Relaxed point defects in Cd2ZnTe3 (Cc)

Each is one defect in a periodic cell, named by the atoms that it adds and removes. Nearby atoms may have rearranged, and its site needn't be the most stable one. Unless it was free, the lattice is the bulk crystal's, which may come from another functional.

N in place of one Te atom (Cd16NTe23Zn8, charge +1), loosely relaxed in r2SCAN+rVV10:
48
Lattice="-6.454 6.7708 7.3326 -6.454 -6.7708 7.3326 9.1272 6.7708 7.3512" pbc="T T T"
Te 0.027 1.308 2.881
Cd -1.192 -1.173 3.626
Te -1.21 3.627 6.205
Te -1.103 -1.17 6.441
Te -5.141 0.984 6.466
Te -5.053 5.649 6.505
Te 2.802 5.635 6.495
Te -5.166 -3.185 6.653
Cd -2.397 1.237 7.11
Zn -2.512 5.694 7.23
Cd 1.387 3.289 7.257
Zn 5.31 5.706 7.349
Cd -6.398 -5.616 7.41
Cd -6.384 3.359 7.382
Zn -6.07 -1.03 7.85
N -7.468 -1.003 9.285
Te -2.735 5.726 9.912
Te -2.535 -3.64 9.978
Te -2.4 1.222 9.999
Te 5.276 5.778 10.015
Te -6.592 3.053 10.149
Te 1.319 3.245 10.135
Te 1.488 7.891 10.147
Zn -7.85 0.615 10.412
Cd -0.036 5.621 10.432
Cd -7.746 -2.858 10.603
Zn 0.039 1.111 11.041
Cd -3.934 3.372 10.987
Zn -3.916 7.881 10.972
Cd 0.08 10.162 11.044
Cd -3.127 -1.199 11.106
Cd 3.922 3.643 11.193
Zn 3.951 7.725 11.158
Te -7.654 0.862 13.353
Te -3.781 7.738 13.632
Te 0.082 1.063 13.697
Te -3.79 3.552 13.802
Te 0.052 10.273 13.853
Cd -8.855 3.183 14.423
Cd -5.118 1.185 14.583
Zn -5.087 5.682 14.671
Cd -1.216 3.261 14.909
Te 0.387 5.674 14.863
Cd -1.279 8.021 14.903
Te -5.222 5.754 17.331
Te -1.373 3.204 17.698
Te -1.289 8.008 17.704
Cd -2.62 5.628 18.376

N in place of one Te atom (Cd16NTe23Zn8, atomic moments summing to 0.7 μB), loosely relaxed in r2SCAN+rVV10:
48
Lattice="-6.454 6.7708 7.3326 -6.454 -6.7708 7.3326 9.1272 6.7708 7.3512" pbc="T T T"
Te 0.05 1.284 2.847
Cd -1.217 -1.152 3.625
Te -1.291 3.577 6.289
Te -5.252 0.926 6.432
Te -1.143 -1.156 6.453
Te -5.041 5.649 6.495
Te 2.735 5.626 6.502
Te -5.277 -3.118 6.609
Cd -2.541 1.189 7.164
Cd -6.398 3.34 7.335
Cd 1.314 3.3 7.311
Zn -2.51 5.688 7.31
Cd -6.402 -5.59 7.356
Zn 5.264 5.69 7.35
Zn -6.559 -1.019 7.892
N -6.972 -0.952 9.777
Te -2.558 -3.615 10.024
Te -2.412 1.214 10.04
Te -2.556 5.753 9.986
Te 5.236 5.752 10.019
Te -6.544 3.122 10.137
Te 1.331 3.254 10.145
Te 1.499 7.889 10.139
Cd -7.579 -2.832 10.735
Zn -7.617 0.632 10.659
Zn 0.078 1.102 11.019
Cd -3.889 3.457 10.969
Zn -3.904 7.826 10.961
Cd -3.277 -1.182 11.099
Cd 3.995 3.461 11.124
Cd 0.087 5.624 11.067
Zn 3.986 7.823 11.102
Te -7.725 0.926 13.46
Te -3.856 7.776 13.627
Te 0.054 1.024 13.674
Te -3.875 3.519 13.795
Te 0.023 10.281 13.821
Te 0.204 5.627 13.919
Cd -8.991 3.256 14.486
Cd -5.169 1.163 14.634
Cd -1.222 3.333 14.727
Zn -5.107 5.688 14.659
Cd -1.245 7.905 14.701
Te -5.152 5.757 17.326
Te -1.207 3.246 17.548
Te -1.091 7.896 17.523
Cd -6.345 3.403 18.341
Cd -2.511 5.608 18.345

N in place of one Te atom (Cd32NTe47Zn16, charge -1), relaxed in r2SCAN+rVV10:
96
Lattice="5.1173 0 -14.6745 -15.5812 0 -0.0186 -7.7906 13.5416 -0.0093" pbc="T T T"
Cd -2.67 1.143 -14.669
Cd -10.427 1.175 -14.656
Cd -6.581 3.312 -14.666
Cd 1.245 3.362 -14.655
Cd -14.369 7.876 -14.67
Cd -6.591 7.932 -14.671
Cd -10.405 10.087 -14.68
Cd -2.654 10.112 -14.674
Zn -10.472 5.739 -14.012
N -10.499 5.791 -12.055
Te -14.368 12.524 -12.054
Te -2.7 5.761 -12.038
Te -6.571 12.544 -12.046
Te -2.559 1.128 -11.852
Te -6.719 3.363 -11.86
Te -14.088 7.843 -11.866
Te -6.528 7.825 -11.864
Te -10.498 9.866 -11.879
Te -2.704 10.036 -11.86
Te -10.371 1.292 -11.84
Te 1.312 3.277 -11.84
Cd -11.483 3.963 -11.263
Cd -8.424 5.691 -11.264
Zn -11.424 7.343 -11.311
Zn -7.851 1.112 -11.08
Cd -15.557 10.137 -11.055
Cd -7.818 10.203 -11.072
Zn -0.021 1.127 -11.026
Cd -4.016 3.449 -11.043
Cd -0.051 5.621 -11.042
Zn -4.006 7.849 -11.038
Cd -11.715 12.298 -11.044
Cd -3.92 12.478 -11.028
Te -11.709 7.702 -8.527
Te -7.872 1.017 -8.398
Te -0.064 1.021 -8.362
Te -11.752 3.565 -8.374
Te -7.744 5.633 -8.38
Te -3.965 7.792 -8.375
Te -3.99 3.506 -8.218
Te -15.488 5.633 -8.223
Te -15.657 10.269 -8.234
Te -7.899 10.279 -8.237
Te -19.402 12.421 -8.221
Te -11.619 12.355 -8.219
Cd -5.247 1.115 -7.372
Cd -12.989 1.214 -7.401
Cd -9.116 3.378 -7.394
Zn -12.957 5.687 -7.37
Zn -5.265 5.687 -7.421
Cd -9.133 7.863 -7.374
Cd -12.964 9.988 -7.41
Cd -5.235 10.119 -7.364
Zn -16.891 12.457 -7.385
Zn -9.116 12.455 -7.373
Cd -1.308 3.353 -7.335
Cd -16.911 7.892 -7.343
Te -13.038 5.741 -4.696
Te -5.229 5.758 -4.724
Te -16.932 12.523 -4.72
Te -9.141 12.522 -4.71
Te -12.907 1.21 -4.554
Te -9.162 3.25 -4.576
Te -8.998 7.9 -4.554
Te -13.071 9.945 -4.564
Te -5.105 1.123 -4.548
Te -1.374 3.256 -4.512
Te -16.79 7.896 -4.517
Te -5.268 10.038 -4.544
Zn -10.407 1.083 -3.702
Zn -2.61 1.074 -3.676
Cd -6.49 3.442 -3.696
Cd -10.404 5.618 -3.664
Zn -6.5 7.846 -3.701
Cd -18.178 10.208 -3.668
Cd -10.402 10.198 -3.69
Cd -14.284 12.355 -3.716
Cd -6.496 12.44 -3.697
Cd -2.606 5.623 -3.568
Zn -14.309 7.789 -3.588
Cd -14.313 3.479 -3.549
Te -10.42 1.019 -1.04
Te -2.611 1.027 -1.021
Te -6.531 7.789 -1.038
Te -6.546 3.525 -0.875
Te -10.3 5.626 -0.857
Te -14.36 7.687 -0.914
Te -18.225 10.277 -0.861
Te -10.446 10.294 -0.875
Te -21.965 12.421 -0.891
Te -14.171 12.398 -0.89
Te -17.962 5.632 -0.755
Te -14.394 3.639 -0.727
Zn -7.805 5.696 -0.025
Zn -19.466 12.455 -0.039
Zn -11.674 12.481 -0.031

Tl in place of one Cd atom (Cd15Te24TlZn8, charge +1), loosely relaxed in r2SCAN+rVV10:
48
Lattice="-6.454 6.7708 7.3326 -6.454 -6.7708 7.3326 9.1272 6.7708 7.3512" pbc="T T T"
Te 0.124 1.086 2.792
Cd -1.319 -1.189 3.688
Te -5.199 1.01 6.323
Te -5.21 -3.242 6.468
Te -1.144 -1.144 6.489
Te -1.318 3.523 6.496
Te -5.056 5.62 6.487
Te 2.733 5.637 6.491
Cd -2.569 1.109 7.332
Cd 1.401 3.321 7.333
Zn -2.572 5.726 7.336
Zn 5.232 5.694 7.331
Te -6.456 -0.963 9.983
Te -2.577 5.758 9.988
Te 5.207 5.757 9.988
Te -2.606 -3.529 10.139
Te -2.44 1.151 10.145
Te -6.494 3.234 10.139
Te 1.278 3.241 10.141
Te 1.465 7.924 10.162
Tl -7.709 -3.333 10.976
Cd -3.788 -1.15 11.017
Zn -7.777 1.104 11.03
Zn 0.053 1.069 11
Cd -3.822 3.447 11.007
Cd 3.949 3.446 11
Cd 0.069 5.629 10.998
Zn 3.949 7.812 11.03
Zn -3.813 7.853 11.016
Te -7.744 1.013 13.666
Te 0.034 1.006 13.653
Te -3.85 7.77 13.654
Te -3.876 3.524 13.816
Te 0.176 5.641 13.821
Te 0.011 10.305 13.814
Cd 2.67 1.155 14.624
Cd -1.193 3.333 14.625
Zn 2.663 5.676 14.645
Cd -5.104 1.152 14.679
Cd -8.992 3.334 14.663
Zn -5.1 5.688 14.675
Cd -1.212 7.93 14.667
Cd 2.672 10.098 14.675
Te -5.139 5.756 17.325
Te -1.297 3.251 17.471
Te -1.111 7.92 17.486
Cd -6.386 3.446 18.338
Cd -2.515 5.663 18.361

Tl in place of one Cd atom (Cd15Te24TlZn8, charge -1), relaxed in r2SCAN+rVV10:
48
Lattice="-6.454 6.7708 7.3326 -6.454 -6.7708 7.3326 9.1272 6.7708 7.3512" pbc="T T T"
Te -0.048 1.542 2.967
Cd -1.166 -0.919 3.591
Te -5.165 1.018 6.225
Te -1.161 -1.183 6.436
Te -5.169 -3.306 6.474
Te -5.013 5.649 6.462
Te 2.772 5.575 6.512
Te -1.238 3.393 6.774
Zn -6.355 -1.083 7.246
Cd -6.382 3.332 7.287
Cd -2.583 1.038 7.398
Cd 1.456 3.261 7.431
Zn 5.27 5.658 7.354
Cd -6.391 -5.651 7.543
Zn -2.503 5.6 7.452
Te -6.223 -0.918 9.844
Te 5.262 5.708 10.003
Te -2.571 -3.605 10.137
Te -6.536 3.36 10.101
Te -2.67 5.79 10.075
Te 1.377 7.794 10.132
Te -2.4 1.122 10.222
Te 1.383 3.229 10.238
Zn -7.612 1.09 10.885
Zn 3.879 7.755 10.927
Cd -3.716 -1.216 11.026
Zn 0.097 1.084 11.041
Cd -3.869 3.399 10.953
Cd 4.081 3.376 11.03
Cd -0.021 5.54 11.034
Zn -4.037 7.875 10.986
Cd 0.089 10.137 10.995
Tl -8.548 -1.935 11.565
Te -7.728 0.943 13.617
Te 0.128 0.947 13.685
Te -3.821 7.734 13.663
Te -3.91 3.489 13.768
Te 0.227 5.556 13.842
Te 0.047 10.253 13.807
Cd -5.104 1.099 14.645
Cd -1.22 3.249 14.592
Zn -5.133 5.665 14.641
Cd -8.946 3.279 14.653
Cd -1.169 7.855 14.651
Te -5.22 5.731 17.299
Te -1.416 3.1 17.354
Te -1.075 7.821 17.47
Cd -2.595 5.509 18.262

Tl in place of one Cd atom (Cd15Te24TlZn8, atomic moments summing to 0.7 μB), relaxed in r2SCAN+rVV10:
48
Lattice="-6.454 6.7708 7.3326 -6.454 -6.7708 7.3326 9.1272 6.7708 7.3512" pbc="T T T"
Te 0.205 1.035 2.789
Cd -1.301 -1.135 3.699
Te -5.185 1.034 6.284
Te -5.205 -3.242 6.495
Te -1.171 -1.131 6.511
Te -5.033 5.609 6.47
Te 2.741 5.632 6.523
Te -1.314 3.52 6.613
Cd -6.424 -5.643 7.313
Cd -6.446 3.33 7.328
Cd -2.576 1.135 7.381
Cd 1.376 3.33 7.383
Zn -2.556 5.696 7.382
Zn 5.239 5.694 7.361
Te -6.334 -0.854 9.925
Te -2.567 5.74 10.031
Te 5.204 5.773 10.013
Te -6.541 3.269 10.141
Te -2.605 -3.544 10.163
Te -2.428 1.166 10.197
Te 1.347 3.232 10.193
Te 1.391 7.877 10.159
Tl -7.754 -3.287 10.943
Cd -3.763 -1.15 11.043
Zn -7.724 1.086 11.02
Zn 0.063 1.097 11.034
Cd -3.876 3.445 10.992
Cd 4.024 3.432 11.036
Cd 0.06 5.573 11.029
Zn 3.878 7.826 10.995
Zn -3.796 7.82 11.05
Te -7.756 0.998 13.669
Te 0.051 1.008 13.686
Te -3.853 7.779 13.693
Te -3.916 3.539 13.8
Te 0.189 5.627 13.848
Te 0.008 10.3 13.824
Cd -1.23 3.331 14.623
Zn 2.7 5.722 14.646
Cd -5.117 1.154 14.676
Cd -8.986 3.325 14.683
Zn -5.127 5.701 14.695
Cd -1.207 7.915 14.684
Te -5.178 5.769 17.344
Te -1.465 3.239 17.416
Te -1.084 7.888 17.504
Cd -6.386 3.436 18.343
Cd -2.543 5.646 18.347

Cu in place of one Cd atom (Cd31CuTe48Zn16, charge -1), relaxed in r2SCAN+rVV10:
96
Lattice="5.1173 0 -14.6745 -15.5812 0 -0.0186 -7.7906 13.5416 -0.0093" pbc="T T T"
Cd -2.662 1.149 -14.67
Cd -6.554 3.327 -14.68
Cd -14.346 7.904 -14.683
Cd -6.569 7.915 -14.679
Cd -10.439 10.086 -14.683
Cd -2.65 10.105 -14.676
Zn -6.558 12.476 -14.682
Cd -10.467 1.158 -14.585
Cd 1.251 3.328 -14.567
Zn -10.457 5.675 -14.602
Te -14.394 12.547 -12.051
Te -10.596 5.578 -11.97
Te -2.67 5.752 -12.029
Te -6.58 12.535 -12.03
Te -2.524 1.14 -11.859
Te -6.607 3.249 -11.871
Te -14.228 7.904 -11.868
Te -6.453 7.893 -11.864
Te -10.505 9.991 -11.874
Te -2.718 10.041 -11.864
Te -10.434 1.319 -11.796
Te 1.387 3.249 -11.783
Zn -7.929 1.092 -11.051
Cd -7.944 5.615 -11.053
Zn 0.001 1.15 -11.033
Cu -11.73 3.437 -11.024
Cd -3.945 3.437 -11.025
Cd -0.005 5.549 -11.024
Zn -11.706 7.767 -11.05
Zn -3.945 7.847 -11.033
Cd -15.612 10.204 -11.039
Cd -7.823 10.224 -11.034
Cd -11.744 12.39 -11.036
Cd -3.901 12.481 -11.047
Te -7.869 1.019 -8.38
Te -0.069 1.017 -8.365
Te -11.788 3.527 -8.435
Te -11.764 7.773 -8.38
Te -3.968 7.79 -8.372
Te -3.995 3.52 -8.204
Te -15.506 5.628 -8.206
Te -7.718 5.622 -8.217
Te -15.68 10.294 -8.219
Te -7.89 10.3 -8.212
Te -19.412 12.411 -8.225
Te -11.624 12.398 -8.209
Cd -12.979 1.225 -7.397
Cd -9.2 3.336 -7.405
Zn -12.976 5.622 -7.395
Zn -5.229 5.695 -7.363
Cd -16.911 7.905 -7.362
Cd -9.125 7.909 -7.368
Cd -12.999 10.08 -7.368
Cd -5.207 10.12 -7.359
Zn -16.917 12.471 -7.38
Zn -9.124 12.474 -7.365
Cd -5.251 1.142 -7.35
Cd -1.323 3.331 -7.334
Te -13.033 5.744 -4.726
Te -5.253 5.754 -4.702
Te -16.933 12.527 -4.72
Te -9.15 12.531 -4.703
Te -12.888 1.148 -4.562
Te -9.163 3.25 -4.573
Te -5.106 1.135 -4.528
Te -1.381 3.249 -4.519
Te -16.79 7.905 -4.539
Te -9 7.911 -4.542
Te -13.064 10.011 -4.547
Te -5.273 10.03 -4.539
Zn -10.396 1.084 -3.698
Zn -2.615 1.077 -3.654
Cd -14.283 3.441 -3.671
Cd -6.503 3.438 -3.672
Cd -10.406 5.616 -3.685
Zn -14.29 7.829 -3.687
Zn -6.503 7.85 -3.692
Cd -18.178 10.212 -3.694
Cd -10.391 10.214 -3.682
Cd -14.303 12.388 -3.683
Cd -6.51 12.414 -3.672
Cd -2.626 5.623 -3.646
Te -10.412 1.012 -1.039
Te -2.627 1.022 -1.01
Te -14.324 7.756 -1.024
Te -6.52 7.785 -1.034
Te -14.344 3.522 -0.873
Te -6.526 3.524 -0.857
Te -18.06 5.618 -0.868
Te -10.274 5.629 -0.867
Te -18.234 10.294 -0.881
Te -10.446 10.299 -0.869
Te -21.977 12.423 -0.871
Te -14.173 12.394 -0.866
Zn -7.778 5.689 -0.011
Zn -19.475 12.467 -0.032

Cu in place of one Cd atom (Cd31CuTe48Zn16, charge +1), relaxed in r2SCAN+rVV10:
96
Lattice="5.1173 0 -14.6745 -15.5812 0 -0.0186 -7.7906 13.5416 -0.0093" pbc="T T T"
Cd -2.659 1.153 -14.682
Cd -10.473 1.169 -14.619
Cd 1.255 3.325 -14.574
Zn -10.46 5.648 -14.641
Te -14.385 12.553 -12.061
Te -10.568 5.548 -11.996
Te -2.658 5.764 -12.044
Te -6.57 12.55 -12.042
Te -2.516 1.132 -11.869
Te -6.579 3.252 -11.896
Te -14.233 7.885 -11.885
Te -6.452 7.891 -11.883
Te -10.502 9.95 -11.885
Te -2.713 10.057 -11.88
Te -10.4 1.351 -11.823
Te 1.403 3.24 -11.788
Zn -7.894 1.114 -11.051
Cd -7.917 5.6 -11.051
Zn -0.011 1.137 -11.015
Cu -11.726 3.43 -11.021
Cd -3.92 3.438 -11.023
Cd -0.024 5.553 -11.018
Zn -11.736 7.745 -11.037
Zn -3.95 7.852 -11.031
Cd -15.61 10.211 -11.045
Cd -7.825 10.213 -11.03
Cd -11.74 12.379 -11.036
Cd -3.92 12.491 -11.041
Te -7.859 1.021 -8.391
Te -0.048 1.021 -8.363
Te -11.765 3.53 -8.444
Te -11.749 7.749 -8.383
Te -3.96 7.794 -8.376
Te -3.986 3.523 -8.212
Te -15.501 5.615 -8.217
Te -7.711 5.626 -8.234
Te -15.666 10.295 -8.234
Te -7.882 10.3 -8.22
Te -19.4 12.426 -8.244
Te -11.614 12.392 -8.219
Cd -12.982 1.216 -7.39
Cd -9.176 3.339 -7.406
Zn -12.995 5.62 -7.385
Zn -5.229 5.696 -7.363
Cd -16.913 7.917 -7.357
Cd -9.118 7.901 -7.359
Cd -13 10.079 -7.356
Cd -5.211 10.12 -7.351
Zn -16.913 12.476 -7.383
Zn -9.122 12.47 -7.363
Cd -5.243 1.145 -7.343
Cd -1.327 3.323 -7.329
Te -13.019 5.739 -4.732
Te -5.247 5.762 -4.712
Te -16.922 12.535 -4.733
Te -9.141 12.536 -4.711
Te -12.879 1.15 -4.576
Te -9.151 3.241 -4.588
Te -5.102 1.136 -4.53
Te -1.374 3.242 -4.524
Te -16.79 7.902 -4.543
Te -8.995 7.911 -4.546
Te -13.056 9.998 -4.543
Te -5.266 10.033 -4.54
Zn -10.395 1.089 -3.704
Zn -2.616 1.076 -3.66
Cd -14.281 3.434 -3.695
Cd -6.499 3.441 -3.676
Cd -10.394 5.605 -3.701
Cd -2.63 5.619 -3.657
Zn -14.296 7.818 -3.694
Zn -6.506 7.85 -3.694
Cd -18.173 10.222 -3.703
Cd -10.384 10.209 -3.685
Cd -14.3 12.389 -3.686
Cd -6.512 12.422 -3.677
Te -10.402 1.011 -1.055
Te -2.623 1.018 -1.013
Te -14.312 7.741 -1.026
Te -6.513 7.784 -1.04
Te -14.322 3.514 -0.896
Te -6.508 3.52 -0.865
Te -18.063 5.613 -0.868
Te -10.252 5.627 -0.891
Te -18.23 10.298 -0.889
Te -10.436 10.297 -0.875
Te -21.971 12.432 -0.876
Te -14.172 12.39 -0.87
Cd -11.652 3.33 -0.031
Zn -7.762 5.679 -0.024
Cd -19.465 7.909 -0.024
Cd -11.67 7.903 -0.027
Cd -15.556 10.079 -0.024
Cd -7.76 10.104 -0.021
Zn -19.473 12.474 -0.04
Zn -11.681 12.469 -0.022

Cu in place of one Cd atom (Cd31CuTe48Zn16, atomic moments summing to 0.7 μB), relaxed in r2SCAN+rVV10:
96
Lattice="5.1173 0 -14.6745 -15.5812 0 -0.0186 -7.7906 13.5416 -0.0093" pbc="T T T"
Cd -2.663 1.152 -14.676
Cd -14.35 7.91 -14.689
Cd -10.471 1.166 -14.616
Cd 1.255 3.326 -14.578
Zn -10.459 5.656 -14.637
Te -14.391 12.552 -12.055
Te -10.573 5.562 -11.991
Te -2.66 5.764 -12.037
Te -6.576 12.547 -12.04
Te -2.523 1.135 -11.861
Te -6.594 3.254 -11.885
Te -14.236 7.894 -11.875
Te -6.456 7.894 -11.873
Te -10.505 9.964 -11.88
Te -2.718 10.057 -11.873
Te -10.41 1.344 -11.817
Te 1.391 3.246 -11.789
Zn -7.903 1.108 -11.045
Zn -0.009 1.141 -11.021
Cu -11.727 3.44 -11.02
Cd -3.928 3.442 -11.025
Cd -7.921 5.609 -11.048
Cd -0.017 5.558 -11.014
Zn -11.729 7.757 -11.039
Zn -3.949 7.853 -11.032
Cd -15.615 10.211 -11.041
Cd -7.825 10.219 -11.031
Cd -11.745 12.382 -11.034
Cd -3.921 12.491 -11.041
Te -7.87 1.022 -8.383
Te -0.056 1.02 -8.365
Te -11.773 3.534 -8.435
Te -11.755 7.76 -8.382
Te -3.964 7.793 -8.375
Te -3.989 3.523 -8.211
Te -15.504 5.621 -8.213
Te -7.717 5.628 -8.227
Te -15.674 10.295 -8.228
Te -7.887 10.3 -8.219
Te -19.406 12.424 -8.239
Te -11.619 12.396 -8.216
Cd -12.985 1.218 -7.396
Cd -9.181 3.342 -7.404
Zn -12.989 5.627 -7.389
Zn -5.23 5.696 -7.367
Cd -16.913 7.912 -7.36
Cd -9.121 7.907 -7.361
Cd -13.002 10.082 -7.36
Cd -5.212 10.12 -7.356
Zn -16.916 12.472 -7.382
Zn -9.121 12.472 -7.368
Cd -5.246 1.146 -7.348
Cd -1.322 3.327 -7.335
Te -13.027 5.744 -4.73
Te -5.249 5.763 -4.711
Te -16.93 12.533 -4.727
Te -9.143 12.534 -4.71
Te -12.888 1.151 -4.574
Te -9.161 3.243 -4.579
Te -5.104 1.137 -4.529
Te -1.378 3.245 -4.526
Te -16.794 7.905 -4.542
Te -9 7.911 -4.543
Te -13.061 10.003 -4.544
Te -5.272 10.03 -4.539
Zn -10.401 1.085 -3.702
Zn -2.613 1.077 -3.661
Cd -14.283 3.44 -3.69
Cd -6.501 3.442 -3.674
Cd -10.401 5.612 -3.693
Cd -2.626 5.621 -3.654
Zn -14.297 7.824 -3.693
Zn -6.507 7.851 -3.691
Cd -18.177 10.219 -3.697
Cd -10.387 10.212 -3.683
Cd -14.302 12.389 -3.685
Cd -6.511 12.419 -3.676
Te -10.41 1.013 -1.047
Te -2.626 1.019 -1.013
Te -14.32 7.751 -1.024
Te -6.519 7.788 -1.033
Te -14.332 3.516 -0.887
Te -6.52 3.525 -0.856
Te -18.066 5.619 -0.863
Te -10.269 5.631 -0.878
Te -18.235 10.298 -0.881
Te -10.443 10.296 -0.87
Te -21.976 12.43 -0.872
Te -14.177 12.392 -0.866
Cd -11.662 3.329 -0.019
Zn -7.777 5.689 -0.019
Cd -11.681 7.911 -0.015
Cd -15.559 10.083 -0.018
Cd -7.765 10.106 -0.013
Zn -19.476 12.472 -0.036
Zn -11.68 12.47 -0.02

Bi in place of one Te atom (BiCd16Te23Zn8, charge +1, atomic moments summing to 1.4 μB), relaxed in r2SCAN+rVV10:
48
Lattice="-6.454 6.7708 7.3326 -6.454 -6.7708 7.3326 9.1272 6.7708 7.3512" pbc="T T T"
Te 0.119 1.116 2.813
Cd -1.284 -1.173 3.65
Te -5.177 1.009 6.313
Te -5.238 -3.247 6.469
Te -1.127 -1.207 6.463
Bi -1.357 3.571 6.497
Te -5.035 5.618 6.485
Te 2.722 5.63 6.475
Cd -2.498 1.061 7.268
Cd -6.431 3.321 7.322
Zn 5.238 5.68 7.346
Zn -2.529 5.838 7.335
Cd 1.446 3.302 7.391
Te -6.48 -1.005 9.993
Te -2.58 5.768 9.99
Te 5.207 5.757 9.994
Te -2.608 -3.523 10.149
Te -2.437 1.15 10.111
Te -6.493 3.237 10.127
Te 1.267 3.253 10.179
Te 1.455 7.917 10.159
Cd -7.743 -3.354 10.876
Cd -3.829 -1.141 10.982
Zn -7.748 1.089 10.982
Zn 0.042 1.063 10.997
Cd -3.819 3.442 10.984
Cd 3.974 3.448 11.005
Cd 0.048 5.649 11.014
Zn 3.944 7.831 11.012
Zn -3.839 7.857 11.004
Te -7.726 1.09 13.632
Te 0.027 0.997 13.658
Te -3.855 7.757 13.658
Te -3.855 3.52 13.803
Te 0.175 5.651 13.833
Te 0.019 10.302 13.811
Cd 2.672 1.136 14.664
Cd -5.1 1.159 14.678
Cd -9.025 3.34 14.677
Cd -1.184 3.336 14.657
Zn -5.099 5.666 14.681
Zn 2.675 5.695 14.67
Cd -1.21 7.936 14.682
Te -5.142 5.756 17.328
Te -1.3 3.249 17.491
Te -1.117 7.916 17.495
Cd -6.386 3.442 18.33
Cd -2.513 5.642 18.351

Bi in place of one Te atom (BiCd16Te23Zn8, charge +3), relaxed in r2SCAN+rVV10:
48
Lattice="-6.454 6.7708 7.3326 -6.454 -6.7708 7.3326 9.1272 6.7708 7.3512" pbc="T T T"
Te 0.05 0.796 2.881
Cd -1.336 -1.457 3.73
Te -5.143 1.176 6.239
Te -1.266 3.588 6.331
Te -1.193 -1.183 6.522
Te -5.085 5.555 6.495
Te 2.633 5.7 6.613
Te -5.326 -3.293 6.721
Cd -2.468 1.204 7.18
Zn -2.614 5.598 7.345
Cd 1.318 3.306 7.354
Zn 5.138 5.772 7.418
Bi -5.502 -1.924 9.442
Te -2.288 1.394 10.014
Te -2.553 5.791 9.985
Te -6.422 3.05 10.096
Te 5.202 5.844 10.068
Te 1.29 3.35 10.189
Te 1.408 8.016 10.184
Te -2.99 -3.462 10.266
Cd 3.965 3.485 10.745
Cd -7.549 -3.503 10.851
Zn 0.141 1.157 11.026
Cd 0.048 5.721 11.043
Zn 3.958 8.01 10.952
Cd -3.804 3.527 11.068
Zn -3.969 7.683 11.089
Cd -3.147 -0.793 11.317
Zn -8.046 1.53 11.316
Te 0.005 0.99 13.651
Te -3.895 7.766 13.717
Te -7.812 0.995 13.802
Te -3.875 3.58 13.841
Te 0.121 5.666 13.879
Zn 2.653 5.825 13.887
Te -0.155 10.347 13.859
Cd -1.208 3.29 14.646
Cd -5.151 1.279 14.706
Zn -5.155 5.695 14.698
Cd -1.276 7.947 14.721
Cd 2.513 10.114 14.65
Cd 2.565 0.943 14.786
Cd -8.963 3.352 14.785
Te -5.157 5.806 17.336
Te -1.141 3.305 17.435
Te -1.183 7.856 17.562
Cd -6.301 3.546 18.439
Cd -2.548 5.516 18.387

Bi in place of one Te atom (BiCd16Te23Zn8, charge +2, atomic moments summing to 2 μB), loosely relaxed in r2SCAN+rVV10:
48
Lattice="-6.454 6.7708 7.3326 -6.454 -6.7708 7.3326 9.1272 6.7708 7.3512" pbc="T T T"
Bi 0.188 1.155 2.803
Cd -1.311 -1.282 3.669
Te -5.197 1.002 6.309
Te -5.217 -3.233 6.487
Te -1.143 -1.111 6.474
Te -1.322 3.524 6.457
Te -5.064 5.626 6.52
Te 2.723 5.632 6.487
Cd -2.565 1.158 7.313
Cd 1.35 3.35 7.341
Zn -2.547 5.709 7.323
Zn 5.213 5.68 7.313
Te -6.438 -0.995 9.964
Te -2.549 5.718 9.982
Te 5.216 5.778 9.983
Te -2.601 -3.528 10.13
Te -2.422 1.13 10.128
Te -6.472 3.201 10.119
Te 1.308 3.256 10.153
Te 1.452 7.907 10.157
Cd -7.771 -3.211 10.98
Cd -3.81 -1.138 11.007
Zn -7.726 1.059 11.01
Zn 0.074 1.082 10.959
Cd -3.806 3.41 11
Cd 3.982 3.434 11.001
Cd 0.093 5.62 11.04
Zn 3.942 7.838 11.012
Zn -3.658 7.811 11.077
Te -0.027 1.015 13.627
Te -7.747 1.013 13.651
Te -3.866 7.783 13.692
Te -3.887 3.512 13.806
Te 0.161 5.636 13.847
Te -0.003 10.29 13.828
Cd 2.603 1.16 14.533
Cd -8.982 3.333 14.637
Cd -5.113 1.144 14.673
Cd -1.224 3.346 14.665
Zn -5.102 5.667 14.661
Zn 2.656 5.702 14.662
Cd -1.213 7.918 14.705
Cd 2.674 10.076 14.659
Te -5.139 5.746 17.32
Te -1.289 3.229 17.488
Te -1.097 7.901 17.523
Cd -6.358 3.436 18.358
Cd -2.51 5.628 18.351
